Relaxed structures from a DFT study of one Pd atom on free-standing graphene with a four-atom hole (one C and its three neighbours)

They can include metastable forms and reference structures, such as a clean host or a free molecule. Learned potentials proposed many of the starting structures, and made any amorphous part.

A slab (C68Pd, net moment 1 μB), relaxed in r2SCAN+rVV10:
69
Lattice="14.7285 0 0 -7.3642 12.7552 0 0 0 14" pbc="T T F"
C 7.37 0.004 6.107
C 2.102 1.21 6.094
C 12.616 1.232 6.066
C 4.814 1.396 6.091
C 7.368 1.42 6.089
C 9.921 1.399 6.082
C 3.508 2.025 6.093
C 11.213 2.042 6.066
C 0.906 2.095 6.093
C 6.096 2.115 6.086
C 8.639 2.117 6.078
C 1.181 3.506 6.12
C 3.616 3.471 6.097
C 6.124 3.538 6.081
C 8.618 3.539 6.071
C 11.123 3.482 6.082
C -2.398 4.214 6.122
C 2.42 4.213 6.116
C 4.882 4.227 6.091
C 9.861 4.233 6.077
C 7.371 4.259 6.076
C -2.436 5.656 6.125
C 0.011 5.687 6.148
C 2.456 5.656 6.127
C 4.917 5.676 6.099
C 7.373 5.7 6.081
C 9.828 5.682 6.089
C -3.672 6.389 6.107
C -1.222 6.384 6.143
C 1.243 6.385 6.14
C 3.689 6.385 6.118
C 6.155 6.431 6.091
C 8.591 6.436 6.085
C -3.687 7.823 6.111
C -1.222 7.8 6.14
C 1.241 7.798 6.143
C 3.704 7.818 6.127
C 6.176 7.906 6.097
C 8.572 7.906 6.091
C -2.447 8.508 6.126
C 0.009 8.51 6.144
C 2.466 8.504 6.14
C -4.918 8.579 6.101
C 4.936 8.571 6.116
C 7.375 8.722 6.092
C -2.438 9.923 6.121
C 0.008 9.931 6.14
C 2.455 9.92 6.149
C -4.909 10.009 6.102
C 4.928 9.997 6.12
C 7.378 10.346 6.093
C -3.645 10.62 6.109
C -1.217 10.639 6.126
C 1.235 10.639 6.144
C 6.014 10.939 6.093
C -5.981 10.98 6.095
C -3.749 12.019 6.103
C -1.244 12.055 6.112
C 1.258 12.055 6.126
C -5.125 12.463 6.095
C -2.514 12.743 6.101
C 2.526 12.743 6.123
C -0.846 2.091 6.152
C -1.151 3.515 6.16
C 0.012 4.293 6.151
C 3.663 10.616 6.152
C 3.754 12.012 6.161
C 5.141 12.46 6.153
Pd 13.343 0.801 7.934

A slab (C68Pd), relaxed in r2SCAN+rVV10:
69
Lattice="14.7285 0 0 -7.3642 12.7552 0 0 0 14" pbc="T T F"
C 4.871 0.034 0.017
C 7.367 0.01 0.018
C 2.417 0.089 0.016
C 12.586 1.235 0.017
C 4.872 1.445 0.014
C 7.387 1.424 0.014
C 9.921 1.385 0.015
C 2.348 1.479 0.016
C 11.211 2.03 0.015
C -0.954 2.104 0.018
C 6.135 2.133 0.013
C 8.651 2.107 0.013
C 1.048 2.188 0.018
C 3.627 2.168 0.015
C -1.161 3.511 0.02
C 6.141 3.548 0.013
C 8.628 3.521 0.012
C 11.124 3.469 0.014
C 1.185 3.572 0.022
C 3.664 3.572 0.017
C -2.408 4.215 0.018
C 7.381 4.241 0.013
C 9.865 4.208 0.013
C -0.008 4.315 0.024
C 2.434 4.27 0.022
C 4.905 4.262 0.016
C 9.824 5.645 0.013
C -2.453 5.653 0.02
C -0.024 5.707 0.026
C 2.431 5.686 0.025
C 4.897 5.675 0.018
C 7.361 5.662 0.013
C -1.257 6.404 0.024
C 1.205 6.405 0.027
C 3.664 6.387 0.023
C 6.125 6.375 0.016
C 8.583 6.375 0.013
C 11.038 6.369 0.017
C -3.722 7.802 0.019
C -1.273 7.821 0.024
C 1.191 7.815 0.026
C 3.655 7.805 0.025
C 6.102 7.796 0.017
C 8.548 7.813 0.014
C -2.506 8.529 0.022
C -0.044 8.528 0.024
C 2.419 8.508 0.027
C 4.883 8.511 0.022
C 7.3 8.53 0.015
C 9.77 8.519 0.016
C -0.047 9.946 0.024
C 2.408 9.921 0.027
C 4.862 9.941 0.023
C -4.992 9.953 0.017
C -2.52 9.958 0.022
C 7.256 9.983 0.016
C 1.189 10.64 0.025
C 3.622 10.603 0.025
C 8.495 10.617 0.017
C -3.751 10.669 0.019
C -1.276 10.66 0.022
C 5.991 10.754 0.019
C 3.742 12.003 0.022
C -3.751 12.101 0.017
C -1.254 12.076 0.019
C 1.241 12.051 0.021
Pd -6.816 12.439 0.019
C 5.064 12.526 0.018
C 2.509 12.732 0.019

A slab (C68Pd), relaxed in r2SCAN+rVV10:
69
Lattice="14.7285 0 0 -7.3642 12.7552 0 0 0 14" pbc="T T F"
Pd -0.063 0.638 6.999
C 2.421 1.263 6.997
C 12.241 1.345 6.997
C 4.909 1.386 6.998
C 7.352 1.413 6.999
C 9.788 1.408 6.998
C 1.26 2.033 6.997
C 3.664 2.041 6.997
C 6.128 2.122 6.998
C 8.568 2.133 6.998
C 11.012 2.094 6.997
C 13.419 2.082 6.998
C -1.249 3.479 6.998
C 1.229 3.451 6.997
C 3.673 3.487 6.997
C 6.132 3.55 6.997
C 11.026 3.525 6.997
C 8.572 3.56 6.997
C -0.001 4.183 6.998
C 2.455 4.199 6.997
C 4.902 4.246 6.997
C 12.254 4.224 6.998
C 7.352 4.283 6.997
C 9.8 4.268 6.997
C -2.469 5.648 6.999
C 0.005 5.603 7
C 2.467 5.635 6.998
C 4.922 5.69 6.997
C 7.36 5.721 6.997
C 9.798 5.703 6.998
C -1.225 6.331 7
C 1.236 6.33 7
C 3.693 6.381 6.998
C 6.149 6.449 6.997
C 11.036 6.389 6.999
C 8.576 6.453 6.997
C -3.685 7.815 7
C -1.214 7.75 7.002
C 1.238 7.754 7.001
C 3.702 7.813 6.999
C 6.171 7.914 6.998
C 8.575 7.909 6.998
C -2.434 8.471 7.002
C 0.013 8.464 7.003
C 2.459 8.48 7.001
C -4.908 8.574 6.999
C 4.928 8.574 6.998
C 7.381 8.707 6.998
C -2.415 9.884 7.002
C 0.016 9.89 7.003
C 2.451 9.9 7.001
C -4.88 10.001 7
C 4.923 10.01 6.999
C 7.404 10.293 6.998
C -3.609 10.589 7.001
C -1.201 10.604 7.003
C 1.227 10.611 7.002
C 3.651 10.614 7
C -5.968 10.928 6.999
C 6.065 10.857 6.998
C -3.674 11.987 7
C -1.223 12.023 7.002
C 1.223 12.033 7.001
C 3.68 12.024 6.999
C -4.974 12.511 6.998
C 4.918 12.642 6.998
C -2.455 12.728 7
C -0.003 12.746 7.001
C 2.443 12.75 6.999

A slab (C68Pd), relaxed in r2SCAN+rVV10:
69
Lattice="14.7285 0 0 -7.3642 12.7552 0 0 0 14" pbc="T T F"
C 9.841 0.026 7.005
C 12.28 0.087 7.003
C 2.158 1.194 6.999
C 4.809 1.37 7.001
C 7.332 1.414 7.004
C 9.833 1.439 7.006
C 12.33 1.476 7.004
C 3.521 2.006 6.999
C 0.999 2.071 6.999
C 6.071 2.098 7.002
C 8.576 2.129 7.005
C -1.114 2.171 7.002
C 11.066 2.167 7.005
C 1.164 3.484 6.999
C 3.603 3.45 6.997
C 6.097 3.515 6.999
C 8.575 3.546 7.002
C -1.201 3.552 7.002
C 11.047 3.569 7.003
C 2.41 4.197 6.997
C 4.861 4.201 6.997
C 7.339 4.241 6.999
C -2.449 4.259 7.002
C 0.005 4.283 7
C 9.809 4.263 7.002
C 2.455 5.638 6.996
C 4.905 5.642 6.995
C -2.438 5.675 7
C 0.024 5.679 6.999
C 7.363 5.665 6.997
C 9.824 5.677 6.999
C -3.669 6.38 6.999
C -1.205 6.383 6.999
C 1.256 6.382 6.997
C 3.691 6.362 6.995
C 6.145 6.381 6.995
C 8.598 6.382 6.997
C -3.653 7.798 6.998
C -1.186 7.793 6.999
C 1.275 7.803 6.998
C 3.725 7.797 6.996
C 6.187 7.825 6.994
C 8.625 7.805 6.995
C -4.88 8.512 6.996
C -2.413 8.489 6.999
C 0.047 8.508 7
C 2.507 8.515 6.998
C 4.961 8.524 6.996
C 7.435 8.554 6.995
C -4.848 9.939 6.997
C -2.397 9.901 7
C 0.052 9.927 7.002
C 2.521 9.945 7.001
C 4.996 9.959 6.998
C 7.486 10.019 6.996
C -3.605 10.583 6.999
C -1.183 10.623 7.002
C 1.276 10.646 7.003
C 6.24 10.64 6.997
C 3.748 10.66 7.001
C -5.954 10.799 6.997
C -3.73 11.978 7
C -1.239 12.035 7.003
C 1.246 12.065 7.005
C 3.734 12.092 7.003
C -5.076 12.459 6.999
Pd 6.789 12.483 7
C -2.508 12.714 7.002
C -0.008 12.754 7.005
